Relaxed structures: Cmcm InVO4(011) on Pm-3m PbTiO3(100)

1 cell of InVO4(011) on 4 of PbTiO3(100), with [100] along [011]; the film is strained by +3.6% and −3.4% in the plane and +0.5% along its normal. The learned potential PET-MAD placed the film on the substrate, for up to three pairs of terminations. DFT then relaxed up to 6 Å on each side of the interface, with the rest of the substrate held and the rest of the film rigid, and the same atoms of each slab alone.

The interface (14 In, 116 O, 20 Pb, 20 Ti and 14 V atoms), relaxed in r2SCAN+rVV10:
184
Lattice="3.9296 3.9296 0 -7.8592 7.8592 0 0 0 51.2" pbc="T T F"
O 1.829 1.958 6.703
Pb -3.491 3.977 6.718
Pb 0.438 3.977 6.718
O -2.101 5.888 6.703
O 1.829 5.888 6.703
Pb -7.421 7.907 6.718
Pb -3.491 7.907 6.718
O -2.101 9.817 6.703
O -0.039 1.934 8.624
Ti -1.837 1.986 8.577
O -2.087 3.921 8.586
O 1.842 3.921 8.586
Ti -5.766 5.916 8.577
O -3.969 5.864 8.624
Ti -1.837 5.916 8.577
O -0.039 5.864 8.624
O -6.017 7.851 8.586
O -2.087 7.851 8.586
Ti -5.766 9.846 8.577
O -3.969 9.793 8.624
O 1.879 1.951 10.6
Pb -3.72 3.962 10.632
Pb 0.21 3.962 10.632
O -2.051 5.88 10.6
O 1.879 5.88 10.6
Pb -7.649 7.891 10.632
Pb -3.72 7.891 10.632
O -2.051 9.81 10.6
Ti -1.965 1.965 12.56
O 0 1.965 12.56
Ti 1.965 1.965 12.56
O -1.965 3.93 12.56
O 1.965 3.93 12.56
Ti -5.894 5.894 12.56
O -3.93 5.894 12.56
Ti -1.965 5.894 12.56
O 0 5.894 12.56
O -5.894 7.859 12.56
O -1.965 7.859 12.56
O -3.93 9.824 12.56
Pb 0 0 14.525
O -1.965 1.965 14.525
O 1.965 1.965 14.525
Pb -3.93 3.93 14.525
Pb 0 3.93 14.525
O -5.894 5.894 14.525
O -1.965 5.894 14.525
Pb -3.93 7.859 14.525
Ti -1.965 1.965 16.49
O 0 1.965 16.49
Ti 1.965 1.965 16.49
O -1.965 3.93 16.49
O 1.965 3.93 16.49
Ti -5.894 5.894 16.49
O -3.93 5.894 16.49
Ti -1.965 5.894 16.49
O 0 5.894 16.49
O -5.894 7.859 16.49
O -1.965 7.859 16.49
O -3.93 9.824 16.49
Pb 0 0 18.455
O -1.965 1.965 18.455
O 1.965 1.965 18.455
Pb -3.93 3.93 18.455
Pb 0 3.93 18.455
O -5.894 5.894 18.455
O -1.965 5.894 18.455
Pb -3.93 7.859 18.455
O 0.007 1.942 20.41
Ti -2.012 2.021 20.391
Ti 1.892 1.98 20.416
O -1.937 3.88 20.433
O 2.029 3.878 20.388
O 0.045 5.779 20.36
O -3.876 5.922 20.396
Ti -2.027 5.969 20.408
O -5.903 7.854 20.389
O -1.862 7.853 20.418
O -3.907 9.761 20.441
Ti -2.037 9.865 20.414
Pb 3.753 3.929 22.334
Pb -0.054 4.12 22.28
O -1.773 5.849 22.345
O -5.777 5.964 22.351
O 1.886 2.017 22.462
O 1.92 5.699 22.45
Pb -4.05 7.833 22.485
Pb -0.131 7.95 22.502
O -1.96 7.869 24.048
O -3.932 9.838 24.108
O -1.701 3.98 24.249
Ti -1.874 2.235 24.339
O -3.817 5.861 24.273
Ti -2.036 5.986 24.3
Ti -2.17 9.79 24.271
O -0.111 1.53 24.363
Ti -6.071 9.538 24.367
O 0.116 6.049 24.52
O -5.749 7.744 24.518
O 1.917 2.846 25.701
O -1.693 6.098 26.24
O -2.295 9.336 26.232
O 1.801 5.732 26.258
O -3.737 4.157 26.442
V 0.099 6.444 26.547
In 2.471 3.998 27.259
In -3.27 5.852 27.524
V -2.727 9.392 27.809
O -3.874 10.576 28.044
O 0.13 6.139 28.207
O -3.303 7.806 28.394
O -5.138 5.856 28.628
O -0.956 1.485 28.838
O 1.027 3.555 28.799
O -2.189 4.738 28.924
O -6.075 8.739 28.936
V 0.626 1.967 29.427
In 1.099 5.412 29.941
In -4.76 7.446 29.998
V -2.292 4.904 30.567
O -3.408 6.072 30.967
O 0.574 2.056 31.089
O -2.745 3.315 31.172
O -0.708 5.363 31.172
O -4.417 8.983 31.439
O 2.142 4.425 31.523
O -6.315 7.053 31.455
O -1.703 8.264 31.575
V -2.822 9.389 32.062
In -0.358 6.934 32.622
In -6.253 8.899 32.622
V 2.106 4.479 33.183
O 0.962 5.558 33.692
O -2.896 9.459 33.729
O -0.232 0.99 33.803
O 1.69 2.882 33.806
O -3.945 4.55 34.063
O -1.939 6.588 34.059
O -5.213 7.869 34.136
O -1.213 3.904 34.175
V -2.353 4.99 34.682
In 0.111 2.535 35.242
In -1.854 8.43 35.242
V -5.284 7.94 35.802
O -2.427 5.06 36.348
O -6.428 9.019 36.311
O -5.699 6.342 36.425
O -3.693 8.38 36.423
O -1.469 2.189 36.678
O 0.454 4.081 36.682
O 3.185 3.435 36.794
O -0.815 7.4 36.755
V 2.046 4.521 37.301
In -1.385 4.031 37.861
In -3.349 9.925 37.861
V -0.885 7.471 38.422
O -2.008 8.589 38.903
O 1.995 4.57 38.962
O -3.228 3.975 39.076
O -1.327 5.88 39.068
O -6.908 7.541 39.284
O -4.901 9.556 39.277
O -0.335 2.978 39.353
O -4.179 6.83 39.578
V -5.328 7.976 39.934
In 3.064 3.509 40.456
In -2.854 5.508 40.61
V -0.389 3.036 41.006
O -1.496 4.149 41.544
O -0.806 1.439 41.608
O 1.207 3.445 41.614
O -5.471 8.12 41.568
O -3.848 10.422 42.038
O -4.332 5.125 42.19
O -2.471 6.991 42.182
O 0.299 6.273 42.867
V -0.93 7.511 42.952
In 1.698 4.879 43.101
In -4.45 7.102 43.124
V -3.835 10.414 43.718
O -6.176 6.81 44.208
O -4.171 8.827 44.209
O 2.828 3.757 44.289
O -1.25 7.823 44.466

The strained slab of Cmcm InVO4(011) alone (14 In, 56 O and 14 V atoms), relaxed in r2SCAN+rVV10:
84
Lattice="3.9296 3.9296 0 -7.8592 7.8592 0 0 0 32" pbc="T T F"
O -2.477 9.036 6.803
O -3.5 4.122 7.045
O 1.296 5.268 6.961
O -1.489 6.131 7.047
V 0.098 6.464 7.534
In 2.43 4.138 8.144
In -3.212 5.844 8.137
V -2.802 9.362 8.312
O -4.033 10.597 8.383
O -5.192 5.949 9.08
O -3.321 7.822 9.079
O 0.121 6.443 9.216
O -1 1.639 9.629
O 1.002 3.637 9.629
O -2.18 4.812 9.679
O -6.156 8.789 9.704
V 0.595 2.043 10.241
In -4.8 7.427 10.644
In 1.072 5.495 10.792
V -2.325 4.96 11.313
O -3.476 6.107 11.674
O 0.539 2.103 11.895
O -2.745 3.38 11.971
O -0.746 5.388 11.964
O -6.338 7.055 12.177
O -4.424 8.966 12.171
O 2.145 4.431 12.278
O -1.711 8.274 12.338
V -2.836 9.393 12.82
In -0.372 6.938 13.38
In -6.266 8.903 13.38
V 2.092 4.483 13.941
O 0.949 5.562 14.45
O -2.91 9.463 14.487
O -0.246 0.994 14.561
O 1.677 2.886 14.564
O -3.958 4.554 14.821
O -1.952 6.591 14.817
O -1.227 3.908 14.933
O -5.227 7.873 14.894
V -2.366 4.994 15.44
In 0.097 2.539 16
In -1.868 8.434 16
V -5.298 7.944 16.56
O -2.44 5.064 17.106
O -6.441 9.023 17.069
O -5.713 6.346 17.183
O -3.706 8.383 17.18
O -1.483 2.193 17.436
O 0.44 4.085 17.441
O -0.828 7.404 17.514
O 3.172 3.439 17.552
V 2.033 4.525 18.059
In -1.398 4.035 18.619
In -3.363 9.929 18.619
V -0.899 7.474 19.18
O 1.982 4.574 19.72
O -2.022 8.593 19.661
O -3.242 3.979 19.834
O -1.341 5.884 19.826
O -6.922 7.545 20.042
O -4.915 9.56 20.035
O -0.349 2.981 20.111
O -4.192 6.834 20.336
V -5.341 7.98 20.692
In 3.051 3.513 21.214
In -2.868 5.512 21.368
V -0.403 3.04 21.764
O -1.51 4.153 22.302
O -5.485 8.123 22.326
O -0.819 1.443 22.366
O 1.193 3.449 22.372
O -3.862 10.426 22.796
O -4.346 5.129 22.948
O -2.484 6.995 22.94
O 0.285 6.277 23.625
V -0.944 7.515 23.71
In 1.685 4.883 23.86
In -4.463 7.106 23.882
V -3.849 10.418 24.476
O 2.814 3.761 25.047
O -6.19 6.814 24.966
O -4.184 8.831 24.967
O -1.263 7.826 25.224

The interface (14 In, 116 O, 20 Pb, 20 Ti and 14 V atoms), relaxed in r2SCAN+rVV10:
184
Lattice="3.9296 3.9296 0 -7.8592 7.8592 0 0 0 51.84" pbc="T T F"
O 0.057 2.022 6.674
O -1.902 3.98 6.678
O 2.028 3.98 6.678
O -3.872 5.951 6.674
O 0.057 5.951 6.674
O -5.832 7.91 6.678
O -1.902 7.91 6.678
O -3.872 9.881 6.674
Ti 1.885 1.895 6.818
Ti -2.044 5.824 6.818
Ti 1.885 5.824 6.818
Ti -2.044 9.754 6.818
Pb -0.123 3.829 8.509
Pb 3.807 3.829 8.509
Pb -4.052 7.758 8.509
Pb -0.123 7.758 8.509
O -1.912 2.011 8.642
O -5.841 5.941 8.642
O -1.912 5.941 8.642
O -5.841 9.871 8.642
O 0.043 2.012 10.64
O -1.908 3.965 10.642
O 2.021 3.965 10.642
O -3.887 5.942 10.64
O 0.042 5.941 10.64
O -5.838 7.894 10.642
O -1.908 7.895 10.642
O -3.887 9.871 10.64
Ti 1.895 1.903 10.662
Ti -2.035 5.833 10.662
Ti 1.895 5.833 10.662
Ti -2.035 9.762 10.662
Pb 0 0 12.583
O -1.965 1.965 12.583
O 1.965 1.965 12.583
Pb -3.93 3.93 12.583
Pb 0 3.93 12.583
O -5.894 5.894 12.583
O -1.965 5.894 12.583
Pb -3.93 7.859 12.583
Ti -1.965 1.965 14.548
O 0 1.965 14.548
Ti 1.965 1.965 14.548
O -1.965 3.93 14.548
O 1.965 3.93 14.548
Ti -5.894 5.894 14.548
O -3.93 5.894 14.548
Ti -1.965 5.894 14.548
O 0 5.894 14.548
O -5.894 7.859 14.548
O -1.965 7.859 14.548
O -3.93 9.824 14.548
Pb 0 0 16.512
O -1.965 1.965 16.512
O 1.965 1.965 16.512
Pb -3.93 3.93 16.512
Pb 0 3.93 16.512
O -5.894 5.894 16.512
O -1.965 5.894 16.512
Pb -3.93 7.859 16.512
Ti -1.965 1.965 18.477
O 0 1.965 18.477
Ti 1.965 1.965 18.477
O -1.965 3.93 18.477
O 1.965 3.93 18.477
Ti -5.894 5.894 18.477
O -3.93 5.894 18.477
Ti -1.965 5.894 18.477
O 0 5.894 18.477
O -5.894 7.859 18.477
O -1.965 7.859 18.477
O -3.93 9.824 18.477
Pb 0.08 0.099 20.392
Pb -3.833 4.027 20.392
Pb 0.097 4.032 20.41
Pb -3.839 7.957 20.401
O 1.912 1.957 20.462
O 1.947 5.819 20.462
O -2.011 5.875 20.456
O -1.985 9.759 20.451
O -2.306 3.907 22.349
O -6.296 7.82 22.349
O -0.009 5.516 22.384
O -3.963 9.398 22.372
Ti -1.872 2.083 22.483
Ti 2.057 2.058 22.478
Ti -5.795 5.983 22.463
Ti -1.849 5.991 22.461
O -3.942 6.187 22.547
O -1.682 7.84 22.517
O -0.005 2.224 22.564
O 2.292 3.899 22.567
O -1.845 5.656 24.34
O 1.708 6.023 24.347
Pb -7.568 8.016 24.279
Pb -3.772 8.168 24.338
O -5.766 9.524 24.341
O -2.247 9.932 24.306
Pb -3.615 4.093 24.364
Pb 0.115 4.302 24.442
O -4.791 4.892 26.729
O -0.965 1.126 26.839
O -1.905 3.915 26.858
O 0.139 5.859 26.869
V -2.189 2.303 27.341
In -1.595 5.632 27.967
In -7.681 7.808 27.981
V -5.085 5.194 28.256
O -6.305 6.418 28.379
O -2.166 2.291 29.019
O -3.532 5.703 28.985
O -1.66 7.569 28.984
O 0.651 1.404 29.47
O 2.651 3.407 29.465
O -0.562 4.605 29.515
O -4.502 8.555 29.563
V -5.615 9.673 30.085
In -3.15 7.193 30.522
In -1.208 1.337 30.615
V -0.679 4.734 31.155
O -1.822 5.872 31.559
O -5.673 9.738 31.74
O -1.097 3.147 31.803
O 0.907 5.163 31.793
O -4.693 6.829 32.029
O -2.777 8.74 32.022
O -0.141 0.278 32.121
O -3.991 4.116 32.179
V -5.116 5.234 32.663
In -2.652 2.779 33.223
In -4.617 8.674 33.223
V -0.188 0.324 33.784
O -1.332 1.403 34.292
O -5.19 5.304 34.33
O -6.456 8.623 34.404
O -4.533 10.516 34.407
O -2.309 4.325 34.664
O -0.303 6.362 34.66
O -3.578 7.644 34.737
O 0.422 3.679 34.775
V -0.717 4.765 35.283
In 1.747 2.31 35.842
In -4.148 4.275 35.843
V -3.649 7.714 36.403
O -0.791 4.835 36.949
O -4.792 8.793 36.912
O -4.064 6.117 37.026
O -2.057 8.154 37.023
O 0.166 1.963 37.279
O 2.09 3.856 37.283
O -3.109 3.245 37.356
O -6.968 7.139 37.395
V -0.248 0.366 37.902
In 0.251 3.806 38.462
In -5.643 5.77 38.462
V -3.18 3.316 39.022
O -4.302 4.434 39.504
O -0.299 0.415 39.562
O -1.593 3.75 39.676
O 0.308 5.655 39.669
O -5.272 7.316 39.885
O -3.265 9.331 39.878
O 1.3 2.752 39.954
O -2.543 6.605 40.179
V -3.692 7.751 40.535
In -7.089 7.213 41.057
In -1.219 5.283 41.21
V 1.246 2.81 41.607
O 0.139 3.924 42.144
O 0.83 1.214 42.208
O 2.843 3.219 42.215
O -3.836 7.894 42.168
O -6.142 6.267 42.638
O -2.697 4.899 42.791
O -0.835 6.766 42.783
O -1.995 2.118 43.468
V -3.224 3.356 43.552
In -0.596 0.724 43.702
In -2.814 6.877 43.724
V -6.129 6.259 44.318
O -4.541 6.585 44.809
O -2.535 8.602 44.809
O -7.325 7.462 44.89
O -3.544 3.668 45.067
